Relaxed point defects in SnHf2O5 (C2/c)

Each is one defect in a periodic cell, named by the atoms that it adds and removes. Nearby atoms may have rearranged, and its site needn't be the most stable one. Unless it was free, the lattice is the bulk crystal's, which may come from another functional.

N in place of one O atom (Hf32NO79Sn16, charge -1), relaxed in HSE06:
128
Lattice="2.8128 0 -10.1936 1.4064 10.408 -5.0968 15.7273 -2.602 -0.0938" pbc="T T T"
O 17.268 7.852 -14.719
Hf 7.764 9.31 -14.24
Hf 15.7 6.695 -13.884
O 9.41 8.213 -13.791
O 14.436 8.218 -13.275
Sn 17.893 4.046 -13.241
O 6.495 7.807 -13.195
O 11.15 5.243 -12.931
O 11.597 7.765 -12.653
O 16.254 5.204 -12.384
O 8.318 4.79 -12.307
Sn 4.849 8.982 -12.349
O 16.606 2.585 -12.178
O 16.599 7.751 -12.164
Hf 9.964 3.692 -11.842
O 13.328 4.785 -11.789
Hf 9.966 8.898 -11.842
Hf 7.064 6.311 -11.694
Hf 14.994 3.711 -11.332
Hf 12.099 1.086 -11.189
O 8.712 2.195 -11.242
Hf 12.109 6.295 -11.178
O 8.715 7.4 -11.242
O 5.467 5.164 -10.865
Sn 17.181 1.195 -10.682
O 13.732 2.183 -10.733
Sn 17.183 6.365 -10.673
O 13.742 7.382 -10.735
O 5.809 2.604 -10.642
O 5.819 7.808 -10.637
O 10.449 -0.039 -10.384
O 10.453 5.165 -10.379
O 10.898 2.642 -10.103
O 10.9 7.847 -10.102
O 15.541 5.217 -9.894
O 15.553 0.006 -9.843
O 7.614 0.415 -9.757
Sn 4.15 1.43 -9.807
O 7.619 5.618 -9.758
Sn 4.151 6.634 -9.811
O 15.875 2.651 -9.629
O 15.907 7.841 -9.609
Hf 9.262 1.514 -9.294
Hf 9.263 6.716 -9.295
O 12.634 0.407 -9.242
O 12.638 5.619 -9.235
Hf 6.361 4.103 -9.148
Hf 6.36 9.307 -9.146
Hf 14.294 1.497 -8.788
O 8.007 3.008 -8.694
Hf 14.326 6.673 -8.746
O 8.006 8.21 -8.693
Hf 11.396 -1.091 -8.639
Hf 11.408 4.117 -8.634
O 4.746 0.044 -8.313
O 4.749 5.243 -8.32
O 13.042 3.017 -8.186
O 13.042 8.211 -8.167
Sn 16.483 -1.192 -8.143
O 5.1 2.603 -8.094
Sn 16.494 4.041 -8.096
O 5.087 7.807 -8.094
O 9.748 0.038 -7.836
O 9.75 5.241 -7.832
O 10.193 2.559 -7.557
O 10.193 7.762 -7.557
O 14.845 -0.037 -7.3
Sn 3.445 3.779 -7.259
N 14.937 5.211 -7.256
O 6.91 -0.413 -7.21
O 6.911 4.791 -7.212
Sn 3.445 8.979 -7.249
O 15.201 2.49 -7.078
O 15.229 7.851 -7.056
O 11.929 -0.42 -6.691
Hf 8.557 3.689 -6.748
O 11.934 4.782 -6.686
Hf 8.557 8.892 -6.748
Hf 5.655 1.105 -6.597
Hf 5.655 6.306 -6.601
Hf 13.646 3.745 -6.263
Hf 13.58 -1.52 -6.237
Hf 10.707 1.094 -6.089
O 7.305 2.195 -6.145
Hf 10.696 6.284 -6.093
O 7.3 7.4 -6.146
O 4.054 -0.037 -5.761
O 4.053 5.163 -5.769
Sn 15.778 1.146 -5.584
O 12.34 2.177 -5.636
Sn 15.802 6.335 -5.639
O 12.324 7.387 -5.635
O 4.403 2.603 -5.541
O 4.395 7.807 -5.545
O 9.048 -0.038 -5.285
O 9.039 5.164 -5.287
O 9.491 2.643 -5.008
O 9.487 7.846 -5.009
O 14.123 -0.008 -4.751
O 6.211 0.413 -4.66
Sn 2.75 1.428 -4.71
O 14.116 5.192 -4.69
O 6.206 5.62 -4.663
Sn 2.747 6.634 -4.715
O 14.512 2.639 -4.536
Hf 7.857 1.51 -4.199
Hf 7.851 6.718 -4.197
O 11.232 0.413 -4.14
O 11.217 5.62 -4.141
Hf 4.956 4.103 -4.05
Hf 12.883 1.521 -3.707
O 6.603 3.009 -3.598
Hf 10.003 -1.093 -3.538
Hf 9.985 4.118 -3.544
O 3.343 0.039 -3.215
O 3.347 5.247 -3.222
O 11.624 3.024 -3.086
Sn 15.077 -1.152 -3.036
O 3.689 2.602 -2.998
O 8.345 0.035 -2.737
O 8.785 2.558 -2.461
O 13.436 0.039 -2.195
Sn 2.045 3.78 -2.158
O 5.506 -0.414 -2.113
O 10.527 -0.412 -1.594
Hf 4.25 1.103 -1.5
Hf 12.186 -1.503 -1.137
O 2.644 -0.037 -0.666

N in place of one O atom (Hf32NO79Sn16, atomic moments summing to 0.8 μB), relaxed in HSE06:
128
Lattice="2.8128 0 -10.1936 1.4064 10.408 -5.0968 15.7273 -2.602 -0.0938" pbc="T T T"
O 17.3 7.847 -14.725
Hf 7.765 9.309 -14.235
Hf 15.706 6.701 -13.887
O 9.405 8.207 -13.786
O 14.446 8.225 -13.278
Sn 17.905 4.043 -13.231
O 6.475 7.798 -13.203
O 11.155 5.244 -12.928
O 11.6 7.766 -12.653
O 16.266 5.214 -12.38
Sn 4.842 8.987 -12.352
O 8.308 4.787 -12.309
O 16.608 2.581 -12.168
O 16.613 7.766 -12.173
Hf 9.961 3.691 -11.841
O 13.343 4.793 -11.791
Hf 9.963 8.894 -11.841
Hf 7.06 6.306 -11.694
Hf 14.997 3.713 -11.347
Hf 12.105 1.092 -11.187
O 8.709 2.192 -11.242
Hf 12.107 6.294 -11.182
O 8.705 7.4 -11.24
O 5.453 5.162 -10.864
Sn 17.205 1.183 -10.69
O 13.764 2.179 -10.724
Sn 17.21 6.386 -10.689
O 13.749 7.388 -10.734
O 5.803 2.594 -10.642
O 5.792 7.799 -10.636
O 10.456 -0.037 -10.384
O 10.46 5.165 -10.378
O 10.904 2.643 -10.102
O 10.9 7.845 -10.102
O 15.579 5.208 -9.875
O 15.565 0.015 -9.842
O 7.606 0.413 -9.761
Sn 4.148 1.425 -9.807
O 7.616 5.613 -9.762
Sn 4.152 6.621 -9.806
O 15.915 2.668 -9.6
O 15.913 7.846 -9.62
Hf 9.262 1.513 -9.296
Hf 9.26 6.714 -9.295
O 12.64 0.413 -9.237
O 12.658 5.616 -9.238
Hf 6.363 4.097 -9.148
Hf 6.356 9.306 -9.146
Hf 14.297 1.488 -8.781
Hf 14.31 6.722 -8.767
O 8.009 3.003 -8.692
O 7.997 8.206 -8.692
Hf 11.396 -1.09 -8.639
Hf 11.416 4.117 -8.634
O 4.748 0.043 -8.314
O 4.756 5.241 -8.317
O 13.062 3.021 -8.175
O 13.043 8.224 -8.169
Sn 16.5 -1.185 -8.141
O 5.09 2.604 -8.094
Sn 16.39 4.075 -8.14
O 5.075 7.802 -8.09
O 9.748 0.037 -7.835
O 9.763 5.241 -7.83
O 10.203 2.561 -7.557
O 10.191 7.767 -7.557
O 14.858 -0.02 -7.295
Sn 3.454 3.774 -7.252
O 6.907 -0.417 -7.209
O 6.919 4.788 -7.214
N 14.94 5.231 -7.247
Sn 3.456 8.944 -7.233
O 15.231 2.518 -7.076
O 15.232 7.852 -7.061
O 11.935 -0.415 -6.693
Hf 8.563 3.686 -6.747
O 11.955 4.794 -6.685
Hf 8.554 8.895 -6.749
Hf 5.656 1.104 -6.595
Hf 5.668 6.293 -6.598
Hf 13.588 -1.506 -6.245
Hf 13.625 3.724 -6.236
Hf 10.702 1.09 -6.09
O 7.305 2.195 -6.144
Hf 10.699 6.293 -6.091
O 7.297 7.405 -6.142
O 4.052 -0.04 -5.76
O 4.053 5.165 -5.766
Sn 15.793 1.155 -5.574
O 12.344 2.177 -5.634
Sn 15.8 6.357 -5.631
O 12.337 7.392 -5.634
O 4.392 2.605 -5.548
O 4.386 7.803 -5.545
O 9.048 -0.039 -5.282
O 9.047 5.166 -5.286
O 9.493 2.643 -5.008
O 9.49 7.846 -5.009
O 14.135 -0.004 -4.75
O 6.206 0.414 -4.659
Sn 2.743 1.419 -4.709
O 14.14 5.198 -4.692
O 6.21 5.614 -4.664
Sn 2.748 6.63 -4.72
O 14.511 2.638 -4.526
Hf 7.853 1.512 -4.198
Hf 7.853 6.718 -4.196
O 11.233 0.413 -4.141
Hf 4.954 4.099 -4.051
O 11.23 5.621 -4.143
Hf 12.885 1.511 -3.699
O 6.602 3.009 -3.595
Hf 9.992 -1.086 -3.539
Hf 9.986 4.121 -3.546
O 3.305 0.011 -3.211
O 3.332 5.243 -3.232
O 11.634 3.027 -3.087
Sn 15.089 -1.15 -3.043
O 3.684 2.588 -3.004
O 8.345 0.039 -2.734
O 8.791 2.563 -2.457
O 13.45 0.036 -2.195
Sn 2.042 3.772 -2.159
O 5.497 -0.412 -2.12
O 10.532 -0.405 -1.594
Hf 4.245 1.099 -1.501
Hf 12.191 -1.492 -1.137
O 2.632 -0.056 -0.678

N in place of one O atom (Hf32NO79Sn16, charge +1), loosely relaxed in HSE06:
128
Lattice="2.8128 0 -10.1936 1.4064 10.408 -5.0968 15.7273 -2.602 -0.0938" pbc="T T T"
O 17.376 7.804 -14.743
Hf 7.768 9.322 -14.23
Hf 15.715 6.696 -13.884
O 9.387 8.198 -13.783
O 14.458 8.221 -13.284
Sn 17.92 4.016 -13.208
O 6.435 7.8 -13.216
O 11.154 5.243 -12.929
O 11.596 7.766 -12.656
O 16.286 5.203 -12.382
Sn 4.827 9.003 -12.361
O 8.285 4.791 -12.315
O 16.614 2.568 -12.153
O 16.628 7.762 -12.185
Hf 9.952 3.694 -11.844
O 13.354 4.794 -11.792
Hf 9.957 8.892 -11.84
Hf 7.045 6.309 -11.691
Hf 15.004 3.709 -11.34
Hf 12.107 1.093 -11.186
O 8.7 2.199 -11.239
Hf 12.104 6.292 -11.188
O 8.685 7.408 -11.235
O 5.44 5.16 -10.864
Sn 17.219 1.167 -10.684
O 13.781 2.174 -10.714
Sn 17.226 6.387 -10.69
O 13.757 7.382 -10.74
O 5.784 2.588 -10.64
O 5.747 7.804 -10.646
O 10.456 -0.035 -10.385
O 10.459 5.168 -10.377
O 10.904 2.644 -10.102
O 10.897 7.841 -10.103
O 15.618 5.198 -9.864
O 15.571 -0.008 -9.835
O 7.6 0.415 -9.764
Sn 4.14 1.428 -9.808
O 7.605 5.614 -9.764
Sn 4.126 6.609 -9.806
O 15.94 2.667 -9.576
O 15.921 7.848 -9.634
Hf 9.261 1.516 -9.295
Hf 9.252 6.715 -9.294
O 12.646 0.411 -9.237
O 12.676 5.604 -9.245
Hf 6.358 4.097 -9.145
Hf 6.34 9.309 -9.147
Hf 14.302 1.48 -8.777
Hf 14.314 6.722 -8.791
O 8.001 3.002 -8.687
O 7.974 8.2 -8.69
Hf 11.396 -1.091 -8.641
Hf 11.415 4.117 -8.635
O 4.745 0.051 -8.316
O 4.75 5.244 -8.313
O 13.07 3.017 -8.166
O 13.059 8.223 -8.171
Sn 16.524 -1.187 -8.136
O 5.06 2.61 -8.1
Sn 16.424 4.052 -8.119
O 5.019 7.813 -8.092
O 9.746 0.035 -7.835
O 9.77 5.241 -7.827
O 10.203 2.563 -7.556
O 10.187 7.769 -7.557
O 14.879 -0.023 -7.287
Sn 3.434 3.786 -7.252
O 6.898 -0.415 -7.211
O 6.911 4.792 -7.213
N 14.977 5.218 -7.247
Sn 3.438 8.959 -7.224
O 15.239 2.517 -7.069
O 15.251 7.837 -7.063
Hf 8.547 8.9 -6.752
O 11.942 -0.415 -6.696
Hf 8.561 3.686 -6.745
O 11.98 4.808 -6.689
Hf 5.648 1.111 -6.595
Hf 5.662 6.292 -6.598
Hf 13.595 -1.504 -6.253
Hf 13.614 3.7 -6.234
Hf 10.696 1.084 -6.091
O 7.295 2.198 -6.142
Hf 10.704 6.295 -6.09
O 7.274 7.419 -6.139
O 4.034 -0.037 -5.769
O 4.018 5.187 -5.76
Sn 15.749 6.345 -5.663
Sn 15.801 1.155 -5.565
O 12.344 2.175 -5.629
O 4.376 2.619 -5.556
O 12.362 7.393 -5.623
O 4.333 7.806 -5.553
O 9.043 -0.042 -5.282
O 9.054 5.17 -5.285
O 9.489 2.641 -5.006
O 9.486 7.843 -5.012
O 14.148 -0.002 -4.748
O 6.187 0.417 -4.66
Sn 2.724 1.428 -4.714
O 14.205 5.202 -4.685
O 6.195 5.615 -4.673
Sn 2.743 6.647 -4.723
O 14.505 2.639 -4.513
Hf 7.844 1.515 -4.197
Hf 7.849 6.717 -4.198
O 11.237 0.405 -4.144
Hf 4.941 4.103 -4.052
O 11.255 5.607 -4.147
Hf 12.883 1.504 -3.692
O 6.588 3.013 -3.595
Hf 9.99 -1.087 -3.541
Hf 9.99 4.116 -3.543
O 3.295 5.261 -3.251
O 3.269 0.008 -3.212
Sn 15.106 -1.151 -3.055
O 11.639 3.021 -3.078
O 3.668 2.595 -3.006
O 8.343 0.039 -2.735
O 8.785 2.565 -2.455
O 13.467 0.022 -2.195
Sn 2.021 3.771 -2.158
O 5.482 -0.408 -2.129
O 10.541 -0.405 -1.597
Hf 4.239 1.104 -1.502
Hf 12.195 -1.49 -1.146
O 2.627 -0.059 -0.683
